Relaxed structures: amorphous SiO2/HfO2 with an oxide layer of 75% Ge and 25% Tc

Each slab has the added oxide between SiO2 below and HfO2 above. Learned potentials melted, quenched and relaxed it. DFT then relaxed only its middle, for up to 12 steps.

A slab (Ge6Hf24O115Si24Tc2), relaxed in r2SCAN:
171
Lattice="10.5 0 0 0 10.5 0 0 0 30" pbc="T T F"
O 3.533 9.895 5.214
O 1.272 0.677 5.302
O 3.287 2.171 5.269
O 3.229 7.18 5.563
O 9.991 2.781 5.656
Si 2.821 0.724 5.816
O 2.45 4.68 5.78
O 9.232 0.253 6.005
O 5.011 3.895 5.957
Si 0.002 1.269 6.063
O 7.404 2.807 6.113
Si 3.462 3.5 6.176
Si 3.416 8.642 6.244
Si 2.376 6.126 6.474
Si 8.826 3.444 6.584
O 0.836 6.633 6.636
O 8.62 5.064 6.683
Si 6.089 3.212 6.96
O 1.993 8.897 7.04
O 7.237 9.408 7.131
O 4.726 8.61 7.177
Si 8.752 9.887 7.305
O 3.221 0.674 7.423
O 6.768 6.92 7.377
O 9.786 8.64 7.478
O 0.48 1.343 7.623
Si 0.744 7.982 7.566
O 5.498 1.942 7.783
O 3.233 3.182 7.775
Si 7.53 5.58 7.799
Si 6.188 8.374 7.795
O 6.457 4.384 8.012
O 3.021 6.167 7.989
O 9.069 2.975 8.126
Si 3.953 1.817 8.325
O 8.807 0.345 8.624
Si 9.789 1.639 8.683
O 1.101 7.583 9.097
O 8.326 5.735 9.256
Si 2.529 6.858 9.403
O 6.067 8.596 9.395
O 3.637 1.55 9.844
O 3.588 7.96 9.938
O 10.461 1.761 10.113
O 2.282 5.761 10.557
Si 4.952 8.568 10.577
Si 8.566 5.074 10.726
O 7.366 4.048 11.022
O 9.888 4.118 10.977
Si 4.345 1.166 11.235
O 4.68 10.075 11.171
O 5.628 2.14 11.343
Si 10.087 2.582 11.439
O 5.07 4.846 11.74
O 5.468 7.55 11.739
O 7.677 9.701 11.698
Si 6.112 3.584 11.914
O 8.745 6.203 11.893
O 8.761 1.842 12.077
Si 2.149 5.718 12.171
O 10.322 9.887 12.326
O 3.316 1.598 12.421
O 0.729 2.275 12.511
Tc 8.807 0.054 12.599
O 2.385 4.182 12.614
Si 4.95 6.251 12.573
O 0.78 6.427 12.659
O 3.37 6.537 12.851
Si 2.206 2.639 13.016
Si 9.747 6.292 13.178
O 6.395 3.381 13.483
O 5.852 9.763 13.636
O 3.176 9.372 13.789
O 5.709 6.052 13.986
O 9.762 4.911 14.065
O 9.212 7.496 14.154
O 8.444 10.464 14.239
O 2.24 2.506 14.614
Tc 4.569 9.597 14.673
Hf 6.077 4.458 15.1
O 4.449 0.61 15.616
O 4.857 8.21 15.704
O 4.519 3.216 15.848
Ge 9.48 4.88 15.797
Si 9.413 7.884 15.751
O 0.264 8.801 15.753
Ge 3.079 1.786 15.933
O 7.817 4.457 15.961
O 1.835 0.512 16.268
O 9.796 6.459 16.469
O 8.218 8.611 16.567
O 0.095 3.819 16.663
O 5.272 5.402 16.826
Ge 1.28 9.523 16.93
O 8.569 1.872 17.121
Hf 4.326 7.085 17.376
O 2.692 8.519 17.439
Ge 4.286 3.921 17.542
O 2.996 2.484 17.554
O 3.023 5.358 17.723
Ge 9.928 2.685 17.811
O 5.772 3.227 18.405
O 5.885 7.708 18.405
Hf 7.537 8.946 18.442
O 6.153 0.175 18.548
O 0.646 9.52 18.586
Hf 7.259 1.793 18.652
O 0.548 1.748 18.809
O 3.653 0.163 19.076
O 9.006 3.504 19.138
O 8.655 7.505 19.145
O 8.569 0.148 19.182
O 3.639 3.724 19.446
O 3.694 7.212 19.355
Hf 2.554 1.794 19.513
Hf 2.47 8.999 19.554
Hf 2.474 5.475 19.706
O 1.244 7.155 19.983
O 1.094 4.051 20.188
Hf 10.152 0.273 20.41
Hf 5.265 0.138 20.527
O 6.241 5.451 20.458
O 1.647 0.194 20.551
O 6.471 1.943 20.592
Hf 5.328 3.702 20.623
Hf 5.381 7.24 20.588
Hf 9.865 7.187 20.581
O 6.46 8.97 20.584
Ge 9.943 3.727 20.71
O 3.895 1.883 21.101
O 9.254 5.316 21.144
O 3.899 9.003 21.108
O 9.482 2.059 21.173
O 3.801 5.488 21.189
O 9.489 9.026 21.188
O 5.152 0.217 22.773
O 10.403 0.207 22.788
O 5.153 3.714 22.774
O 10.405 3.709 22.79
O 5.154 7.216 22.77
O 10.405 7.211 22.791
O 2.625 0.211 22.969
O 7.877 0.22 22.98
O 2.627 3.714 22.972
O 7.879 3.717 22.979
O 2.625 7.214 22.968
O 7.881 7.219 22.979
Hf 3.744 1.964 23.255
Hf 8.995 1.967 23.274
Hf 3.744 5.466 23.255
Hf 8.996 5.467 23.275
Hf 3.743 8.964 23.252
Hf 8.995 8.97 23.273
Hf 1.163 0.21 24.368
Hf 6.404 0.219 24.362
Hf 1.165 3.711 24.369
Hf 6.405 3.718 24.362
Hf 1.163 7.212 24.369
Hf 6.405 7.219 24.359
O 5.114 1.971 24.73
O 10.373 1.961 24.743
O 5.113 5.471 24.729
O 10.368 5.46 24.748
O 5.113 8.969 24.726
O 10.368 8.967 24.746
O 2.315 1.96 24.787
O 7.556 1.97 24.797
O 2.311 5.465 24.787
O 7.553 5.469 24.792
O 2.312 8.959 24.787
O 7.553 8.97 24.793

A slab (Ge6Hf24O115Si24Tc2), relaxed in r2SCAN:
171
Lattice="10.5 0 0 0 10.5 0 0 0 30" pbc="T T F"
O 6.418 1.572 5.441
O 4.098 6.416 5.442
O 6.151 4.342 5.467
O 1.29 6.825 5.486
O 8.534 3.008 5.614
O 9.166 7.465 5.586
O 7.341 9.453 5.748
O 0.769 2.7 6.013
Si 6.956 3.012 6.01
O 6.619 6.899 6.018
O 4.811 10.078 6.006
O 10.021 4.987 6.076
Si 5.498 5.743 6.074
Si 6.309 0.128 6.2
Si 10.364 6.546 6.216
Si 2.75 7.057 6.181
Si 7.791 7.989 6.301
Si 9.867 3.431 6.421
O 2.774 8.665 6.412
O 2.642 0.963 6.471
Si 3.431 10.082 6.835
Si 2.055 2.389 6.969
O 3.116 3.634 6.989
O 6.863 2.955 7.644
O 5.06 5.32 7.581
O 2.64 6.227 7.575
O 6.517 0.387 7.785
O 10.346 6.828 7.827
Si 3.524 4.917 7.934
O 8.091 8.083 7.909
O 9.66 3.035 7.996
O 3.594 10.123 8.441
O 1.585 2.335 8.527
Si 6.589 1.735 8.671
Si 9.029 7.041 8.748
O 8.13 5.674 8.921
Si 0.142 2.633 9.208
O 5.2 2.04 9.475
O 3.331 4.674 9.523
O 7.72 1.456 9.822
O 4.693 8.039 9.796
Si 3.918 9.455 9.861
O 10.441 1.234 10.013
O 9.537 7.752 10.113
Si 7.196 5.294 10.214
O 10.428 3.796 10.319
O 5.772 4.513 10.27
O 5.077 10.286 10.626
O 6.843 6.794 10.683
O 2.529 9.371 10.673
Si 4.263 4.844 10.839
Si 5.01 1.356 10.947
Si 5.427 7.418 11.113
O 8.091 4.454 11.249
Si 7.691 1.13 11.424
Si 0.085 1.336 11.615
O 3.558 1.474 11.591
Si 9.671 4.439 11.624
O 4.367 6.291 11.55
O 10.282 5.9 11.737
Si 9.96 7.455 11.656
O 7.708 10.08 11.841
O 6.269 1.771 11.904
O 9.06 1.682 12.125
O 1.107 2.49 12.098
O 3.638 4.02 12.079
Si 1.779 9.381 12.105
O 0.877 8.046 12.161
O 0.6 10.483 12.251
O 5.895 8.295 12.389
Ge 2.756 2.626 12.598
O 8.692 7.856 12.599
Si 7.395 8.815 12.787
O 9.754 3.885 13.133
O 2.919 9.673 13.205
O 2.779 2.16 14.244
O 3.237 5.727 14.322
O 5.107 0.767 14.405
O 7.262 9.088 14.39
Ge 3.68 10.227 14.666
O 7.82 1.571 14.832
Hf 9.253 2.953 14.751
O 0.859 9.064 14.838
O 4.424 8.69 15.178
O 9.338 7.393 15.434
O 8.418 4.49 15.528
Ge 6.304 1.264 15.603
Ge 6.091 8.733 15.653
O 0.45 2.653 15.77
O 2.659 0.342 15.943
Tc 2.739 5.47 15.89
Ge 2.134 2.056 15.956
O 1.082 5.94 15.983
Tc 10.396 8.629 16.129
O 3.029 3.74 16.225
O 6.539 7.285 16.534
O 9.535 9.998 16.535
O 5.984 2.625 16.607
Hf 8.266 6.03 16.664
O 6.232 10.232 16.675
O 3.703 6.463 16.893
O 1.081 8.207 17.442
O 1.912 1.976 17.802
O 7.033 5.269 18.026
O 9.147 7.564 17.974
O 9.454 1.885 18.107
O 9.604 4.965 18.084
O 4.367 8.651 18.238
O 4.379 1.166 18.267
O 1.667 4.902 18.282
Hf 5.606 2.925 18.545
Hf 0.41 3.185 18.479
O 4.64 4.802 18.54
Hf 0.476 6.545 18.535
Hf 5.629 6.772 18.599
Ge 5.472 10.163 18.615
O 6.684 0.968 19.014
O 6.671 8.806 18.967
Hf 2.911 1.373 19.688
Hf 8.463 1.494 19.722
O 7.169 3.264 19.77
Hf 3.075 4.84 19.788
Hf 8.259 4.938 19.762
O 1.938 6.854 19.829
Hf 8.399 8.307 19.768
Hf 3.055 8.567 19.809
O 1.921 10.153 19.761
O 1.804 3.096 20.03
O 7.125 6.625 20.06
O 9.231 10.122 20.148
O 4.326 3.024 20.223
O 9.686 3.28 20.239
O 9.754 6.613 20.232
O 4.396 6.724 20.214
O 4.514 10.153 20.268
O 3.239 1.413 21.892
O 8.489 1.413 21.895
O 3.239 4.915 21.892
O 8.489 4.914 21.894
O 3.24 8.413 21.891
O 8.49 8.411 21.893
O 0.517 1.41 22.094
O 5.768 1.412 22.09
O 0.517 4.91 22.092
O 5.768 4.911 22.089
O 0.518 8.41 22.091
O 5.768 8.412 22.088
Hf 4.656 3.163 22.375
Hf 9.905 3.159 22.38
Hf 4.655 6.662 22.374
Hf 9.905 6.659 22.379
Hf 4.657 10.163 22.376
Hf 9.907 10.158 22.379
Hf 1.993 1.409 23.479
Hf 7.242 1.411 23.479
Hf 1.993 4.909 23.479
Hf 7.242 4.911 23.479
Hf 1.994 8.408 23.478
Hf 7.241 8.411 23.478
O 3.288 3.162 23.847
O 3.289 6.662 23.85
O 3.29 10.161 23.848
O 0.847 3.16 23.907
O 6.097 3.163 23.902
O 8.538 3.163 23.853
O 0.849 6.66 23.904
O 6.097 6.662 23.901
O 8.538 6.662 23.854
O 0.848 10.159 23.904
O 6.097 10.162 23.901
O 8.539 10.16 23.852

A slab (Ge6Hf24O115Si24Tc2), relaxed in r2SCAN:
171
Lattice="10.5 0 0 0 10.5 0 0 0 30" pbc="T T F"
O 5.259 4.156 5.321
O 2.559 4.74 5.252
O 4.433 6.752 5.265
O 10.474 4.151 5.588
Si 4.066 5.213 5.699
O 2.59 8.597 5.698
O 5.955 1.586 5.806
O 5.133 9.379 5.761
O 7.864 3.404 5.999
O 10.284 9.016 5.976
Si 4.122 8.143 6.104
Si 6.244 3.152 6.186
Si 1.242 4.993 6.203
O 0.971 6.608 6.234
O 7.634 10.082 6.262
Si 6.064 0.06 6.42
Si 1.165 8.214 6.406
Si 9.262 3.897 6.663
Si 8.955 9.348 6.902
O 3.843 5.244 7.298
O 9.126 5.378 7.305
O 8.441 7.936 7.476
O 5.896 3.523 7.731
O 4.256 7.725 7.703
O 1.379 4.453 7.755
O 5.434 0.229 7.919
O 9.848 2.943 7.878
O 1.408 8.662 7.939
O 6.817 6.023 8.079
O 9.446 10.3 8.116
Si 8.358 6.497 8.155
Si 3.867 6.323 8.492
O 7.603 1.668 8.653
Si 6.134 4.733 8.793
Si 0.545 3.571 8.852
Si 6.26 0.86 9.192
Si 8.608 0.517 9.286
O 2.473 6.625 9.256
Si 1.836 8.119 9.414
O 1.65 2.64 9.54
O 4.858 5.488 9.504
O 9.021 6.589 9.646
O 7.171 4.077 9.815
O 7.261 10.212 9.882
O 10.168 4.294 9.979
O 3.024 9.029 10.028
O 5.398 1.727 10.262
O 9.676 0.91 10.432
O 0.691 8.12 10.584
Si 9.533 5.545 10.782
O 2.913 0.903 10.953
Si 2.136 2.303 11.043
Si 7.441 3.931 11.396
Si 3.052 9.879 11.389
O 3.426 3.192 11.541
Si 4.922 2.524 11.633
Si 9.748 1.759 11.826
O 8.47 2.746 11.761
O 8.242 5.277 11.753
O 0.227 5.775 11.829
O 0.775 2.341 11.948
O 5.977 3.701 12.02
O 4.448 9.465 12.121
Si 0.677 8.498 12.194
O 1.747 9.698 12.322
O 9.651 8.88 12.612
O 5.076 1.502 12.889
O 7.213 9.936 12.866
O 9.461 0.871 13.135
Ge 5.565 10.345 13.106
O 1.29 7.483 13.316
Si 8.75 9.955 13.436
Ge 0.422 5.987 13.543
O 9.383 6.509 14.215
O 3.478 6.453 14.385
O 0.936 4.605 14.472
O 2.385 0.644 14.724
O 5.889 7.624 14.76
O 5.113 10.179 14.825
O 8.66 9.796 15.038
Tc 4.703 6.688 15.5
Tc 3.777 0.624 15.648
O 5.442 5.136 15.922
Ge 9.161 6.132 15.878
O 4.281 2.243 15.959
O 8.356 4.613 16.032
Ge 1.116 4.448 16.264
O 2.806 4.536 16.552
O 8.136 7.38 16.559
Ge 8.92 9.028 16.561
O 0.225 5.97 16.737
O 0.06 8.663 16.897
O 4.109 7.454 16.953
O 0.436 3.103 17.085
O 3.47 10.351 17.078
Hf 4.49 3.939 17.366
O 6.589 3.055 17.452
Ge 7.724 4.365 17.641
O 8.074 9.403 18.023
O 6.853 5.691 18.358
Hf 0.498 7.657 18.602
O 2.168 8.745 18.747
O 1.432 0.856 18.782
O 4.583 2.484 18.82
O 8.947 3.963 18.811
O 4.392 5.304 18.778
Hf 7.468 7.607 18.896
O 5.73 0.212 19.019
Hf 0.193 2.396 18.999
O 1.876 6.195 18.959
O 8.837 1.32 19.054
O 9.246 6.702 19.102
Hf 6.797 1.853 19.206
Hf 3.609 7.434 19.221
O 2.18 3.248 19.332
O 5.558 7.874 19.393
Si 3.501 2.567 20.014
O 0.026 9.057 20.055
O 6.65 3.508 20.33
Hf 1.869 10.194 20.282
Hf 5.537 5.083 20.502
Hf 9.147 5.196 20.516
O 7.587 8.853 20.543
Hf 9.016 10.365 20.511
O 0.163 3.804 20.558
Hf 1.948 4.944 20.567
O 3.69 9.073 20.611
Hf 5.647 9.656 20.617
O 3.412 1.199 20.863
O 7.261 6.18 20.942
O 7.167 0.888 21.03
O 0.194 1.015 21
O 3.839 3.804 21.013
O 0.296 6.265 21.044
O 3.655 6.353 20.988
O 1.957 5.13 22.638
O 5.459 5.13 22.638
O 8.96 5.13 22.637
O 1.959 10.379 22.64
O 5.457 10.379 22.639
O 8.961 10.379 22.64
O 1.959 2.404 22.832
O 5.459 2.405 22.834
O 8.956 2.405 22.831
O 1.958 7.656 22.83
O 5.459 7.656 22.833
O 8.958 7.655 22.831
Hf 0.207 1.29 23.121
Hf 3.708 1.29 23.122
Hf 7.207 1.29 23.123
Hf 0.207 6.54 23.12
Hf 3.708 6.541 23.12
Hf 7.208 6.541 23.121
Hf 1.959 3.876 24.221
Hf 5.459 3.876 24.221
Hf 8.958 3.877 24.221
Hf 1.959 9.126 24.222
Hf 5.459 9.126 24.223
Hf 8.96 9.126 24.223
O 0.208 2.729 24.644
O 3.708 2.729 24.647
O 7.208 2.728 24.65
O 0.207 5.17 24.594
O 3.707 5.17 24.594
O 7.21 5.17 24.594
O 0.209 7.978 24.646
O 3.707 7.978 24.646
O 7.209 7.978 24.648
O 0.209 10.42 24.597
O 3.708 10.42 24.598
O 7.208 10.419 24.597

A slab (Ge6Hf24O115Si24Tc2), relaxed in r2SCAN:
171
Lattice="10.5 0 0 0 10.5 0 0 0 30" pbc="T T F"
O 8.712 0.802 5.358
O 3.571 0.845 5.525
O 0.924 1.578 5.473
O 3.072 6.178 5.514
O 9.361 3.34 5.6
O 2.744 3.464 5.614
O 8.337 8.736 5.799
O 6.132 10.405 5.756
Si 9.87 1.815 5.938
O 0.664 5.128 5.921
Si 2.43 1.911 6.042
O 8.807 6.131 6.009
O 4.128 8.732 5.984
Si 7.721 10.218 6.101
Si 2.249 4.91 6.162
Si 9.651 4.77 6.344
Si 4.583 10.281 6.283
Si 3.612 7.319 6.57
Si 8.448 7.494 6.84
O 4.711 6.505 7.448
O 9.931 1.533 7.541
O 7.008 7.413 7.534
O 2.352 7.602 7.58
O 2.51 1.845 7.669
O 7.852 10.403 7.714
O 2.392 4.998 7.787
O 4.439 0.126 7.886
O 9.295 4.494 7.916
O 9.434 7.773 8.118
O 7.606 2.42 8.21
O 6.715 4.896 8.298
Si 6.062 6.389 8.309
Si 8.604 1.15 8.395
Si 2.115 6.365 8.618
Si 3.667 1.329 8.688
Si 7.96 3.932 8.669
O 4.771 2.489 9.064
O 0.671 6.415 9.352
Si 9.779 7.203 9.582
O 3.169 6.314 9.822
O 5.898 6.949 9.838
O 9.049 0.966 9.91
O 2.977 0.665 9.957
O 8.54 3.821 10.169
O 8.651 6.293 10.317
O 1.769 8.948 10.473
O 4.415 9 10.557
Si 5.144 2.852 10.65
O 9.802 8.411 10.659
O 4.767 4.418 10.771
Si 3.067 9.833 10.83
O 0.523 2.651 10.973
Si 3.591 5.45 11.111
Si 5.197 7.689 11.08
Si 9.843 1.525 11.205
O 6.612 2.541 11.189
Si 8.79 4.981 11.265
Si 0.465 9.162 11.43
O 0.15 0.208 11.68
O 4.206 2.03 11.733
O 2.342 4.63 11.703
O 10.274 4.958 11.911
Si 0.949 3.851 11.994
O 4.306 6.655 11.976
O 6.299 8.35 12.14
O 8.859 1.99 12.385
O 2.949 10.199 12.41
O 7.728 4.716 12.46
Ge 7.455 2.988 12.837
O 0.903 8.63 12.916
Si 4.701 1.695 13.232
O 8.295 9.618 13.338
O 5.425 0.156 13.369
O 1.059 3.227 13.484
Tc 6.681 9.347 13.621
Si 1.984 9.636 13.601
O 5.906 2.646 13.709
O 1.202 0.373 14.311
O 3.506 1.929 14.264
Ge 1.776 2.016 14.47
O 8.136 2.961 14.638
O 2.988 8.886 14.62
O 6.453 8.24 14.839
O 1.461 6.341 14.972
O 7.197 0.131 15.458
Ge 7.36 1.966 15.789
O 1.404 2.553 16.095
Ge 3.089 9.179 16.332
O 3.111 0.425 16.53
Tc 1.342 6.369 16.634
O 5.895 2.123 16.725
O 1.648 8.224 16.902
O 10.37 5.499 16.96
O 8.555 1.431 17.117
O 4.488 8.575 17.081
O 9.017 8.928 17.141
Ge 7.906 10.235 17.108
O 2.641 5.446 17.204
Ge 2.125 1.621 17.375
O 6.551 10.241 18.322
O 1.069 0.671 18.393
O 3.196 2.594 18.403
Hf 5.115 1.66 18.486
O 0.686 3.465 18.84
O 0.725 6.882 18.794
O 6.008 6.927 18.85
O 5.662 3.614 18.937
O 8.727 6.841 18.939
O 8.626 3.534 18.951
Hf 9.865 8.519 18.974
O 3.884 0.015 19.066
O 3.493 7.005 19.106
Hf 4.764 8.642 19.098
Hf 9.898 1.856 19.184
Hf 10.003 5.164 19.229
O 9.077 10.465 19.186
Hf 4.827 5.372 19.308
O 6.26 1.577 20.186
O 1.002 8.935 20.2
Hf 2.273 0.104 20.386
Hf 2.071 3.363 20.407
Hf 7.238 3.473 20.404
Hf 7.364 6.978 20.414
Hf 2.015 7.086 20.409
Hf 7.462 10.437 20.412
O 6.235 8.808 20.549
O 0.854 1.685 20.674
O 0.952 5.229 20.656
O 3.471 5.001 20.753
O 6.179 5.279 20.765
O 8.764 8.61 20.811
O 3.403 1.809 20.92
O 8.657 1.806 20.88
O 8.698 5.205 20.879
O 3.434 8.761 20.878
O 2.286 3.464 22.517
O 7.541 3.482 22.516
O 2.292 6.953 22.523
O 7.544 6.982 22.515
O 2.285 10.477 22.526
O 7.538 10.471 22.524
O 4.815 3.473 22.704
O 10.063 3.475 22.718
O 4.817 6.97 22.706
O 10.071 6.976 22.715
O 4.81 10.474 22.72
O 10.064 10.473 22.731
Hf 3.694 1.725 23.006
Hf 8.952 1.726 23.009
Hf 3.695 5.22 23
Hf 8.951 5.228 23.002
Hf 3.703 8.719 23.004
Hf 8.951 8.723 23.013
Hf 1.035 3.471 24.105
Hf 6.279 3.478 24.097
Hf 1.034 6.967 24.107
Hf 6.285 6.973 24.097
Hf 1.036 10.471 24.114
Hf 6.282 10.475 24.105
O 2.325 1.724 24.483
O 5.132 1.73 24.529
O 7.571 1.732 24.471
O 10.384 1.726 24.539
O 2.325 5.211 24.477
O 5.13 5.224 24.526
O 7.572 5.232 24.467
O 10.382 5.226 24.535
O 2.327 8.715 24.471
O 5.136 8.721 24.528
O 7.574 8.724 24.48
O 10.386 8.718 24.544

A slab (Ge6Hf24O115Si24Tc2), relaxed in r2SCAN:
171
Lattice="10.5 0 0 0 10.5 0 0 0 30" pbc="T T F"
O 4.519 5.859 5.274
O 6.736 7.377 5.413
O 4.384 8.617 5.375
O 4.951 3.143 5.608
O 5.227 0.574 5.81
O 8.844 5.83 5.751
Si 5.155 7.275 5.797
O 8.979 3.137 5.95
O 2.621 10.382 6.063
O 0.638 4.596 6.207
Si 4.517 4.554 6.265
Si 8.043 7.101 6.348
Si 4.161 9.939 6.282
O 9.036 8.365 6.41
O 8.569 0.456 6.456
O 1.422 2.11 6.518
Si 9.541 4.578 6.467
Si 5.426 1.963 6.625
Si 8.461 1.982 6.972
O 3.075 4.313 6.958
Si 1.598 0.597 7.098
Si 1.624 3.633 7.072
O 6.899 2.22 7.191
Si 9.264 9.726 7.246
O 0.322 10.137 7.291
O 5.689 4.797 7.372
O 5.017 7.252 7.423
O 7.51 6.721 7.845
O 4.37 9.854 7.921
O 4.508 1.939 7.979
O 9.303 4.631 8.1
Si 6.006 6.187 8.144
O 9.339 2.092 8.353
O 2.257 0.732 8.577
O 1.1 3.578 8.625
O 8.564 9.489 8.713
Si 3.866 0.668 8.763
Si 10.008 3.449 8.985
O 5.78 6.409 9.717
O 4.581 0.37 10.174
Si 8.914 9.173 10.278
O 10.417 8.516 10.435
O 9.373 3.552 10.47
O 9.754 6.032 10.521
O 7.801 8.067 10.703
Si 6.748 6.843 10.952
O 1.63 6.491 11.206
Si 0.156 7.146 11.24
Si 8.928 4.878 11.282
O 7.41 5.397 11.294
O 9.018 10.456 11.309
O 2.233 3.822 11.52
Ge 4.034 10.378 11.739
O 2.796 1.054 11.841
O 0.437 1.829 11.789
O 3.594 8.705 12.04
Si 2.294 5.333 12.132
Si 1.922 2.347 12.236
O 5.868 7.391 12.174
Si 9.869 0.792 12.433
O 3.757 5.936 12.39
Si 4.365 7.416 12.744
O 9.338 4.697 12.838
O 10.17 7.292 12.809
O 5.355 0.175 12.869
O 8.904 1.623 13.415
O 0.246 10.292 13.442
O 1.44 5.3 13.577
O 2.179 2.62 13.77
Ge 10.246 5.825 13.802
O 4.332 7.581 14.352
Tc 5.094 0.236 14.692
Si 9.031 2.525 14.774
O 7.642 3.359 14.794
O 1.384 8.042 14.844
O 10.321 3.473 14.912
O 6.271 5.788 15.044
O 3.486 10.312 14.977
O 5.386 1.846 15.115
Tc 0.372 9.362 15.058
Hf 1.862 3.813 15.294
O 3.407 5.046 15.409
O 6.2 9.7 15.385
O 9.89 6.178 15.466
Ge 4.623 6.294 15.533
O 9.363 8.794 15.481
Ge 6.903 4.424 15.924
O 9.058 1.428 15.992
O 2.526 2.285 16.32
O 0.953 10.189 16.441
Si 9.892 5.465 16.943
O 5.645 3.979 17.008
O 8.402 4.706 17.028
O 0.786 4.603 17.085
O 4.666 6.738 17.195
O 4.738 0.573 17.54
Ge 8.747 1.173 17.673
Ge 3.435 1.708 17.655
O 7.975 10.164 17.938
O 9.885 6.238 18.387
O 7.795 2.349 18.544
Hf 4.813 5.123 18.507
O 10.264 1.018 18.645
O 3.291 3.144 18.805
O 2.835 5.763 18.848
O 6.676 6.07 18.755
O 2.554 0.718 18.858
O 2.819 8.667 19.002
Hf 4.639 9.64 19.034
Hf 1.315 4.497 19.174
Hf 7.992 4.479 19.191
O 9.685 8.901 19.24
O 9.937 3.689 19.313
O 6.521 8.855 19.256
Hf 1.039 9.876 19.355
O 6.141 3.793 19.548
Si 8.095 9.572 19.516
O 4.841 0.673 20.244
O 8.125 0.502 20.414
O 4.698 6.037 20.43
Hf 2.898 7.125 20.41
Hf 9.873 7.133 20.412
Hf 9.855 1.973 20.453
Hf 6.399 2.066 20.484
Hf 6.433 7.117 20.466
Hf 2.988 1.881 20.585
O 1.034 5.928 20.561
O 8.266 5.914 20.676
O 1.033 0.639 20.847
O 1.372 3.174 20.816
O 1.126 8.426 20.894
O 4.584 8.473 20.886
O 8.135 8.459 20.934
O 8.155 3.112 21.02
O 4.576 2.972 21.127
O 2.902 2.001 22.624
O 6.395 1.999 22.625
O 9.889 1.999 22.626
O 2.899 7.257 22.599
O 6.392 7.253 22.603
O 9.891 7.254 22.6
O 2.899 4.528 22.809
O 6.394 4.526 22.82
O 9.895 4.525 22.815
O 2.901 9.784 22.797
O 6.404 9.782 22.8
O 9.899 9.783 22.798
Hf 1.147 3.413 23.107
Hf 4.646 3.41 23.111
Hf 8.144 3.411 23.113
Hf 1.15 8.668 23.078
Hf 4.651 8.665 23.079
Hf 8.149 8.664 23.082
Hf 2.902 0.743 24.201
Hf 6.402 0.743 24.204
Hf 9.899 0.743 24.203
Hf 2.898 6.006 24.188
Hf 6.395 6.006 24.195
Hf 9.896 6.005 24.19
O 1.146 7.297 24.549
O 1.149 2.039 24.577
O 4.648 2.038 24.586
O 8.144 2.04 24.587
O 1.149 4.858 24.624
O 4.643 4.855 24.632
O 8.147 4.858 24.63
O 4.644 7.297 24.557
O 8.144 7.298 24.558
O 1.151 10.095 24.616
O 4.652 10.094 24.616
O 8.153 10.095 24.621
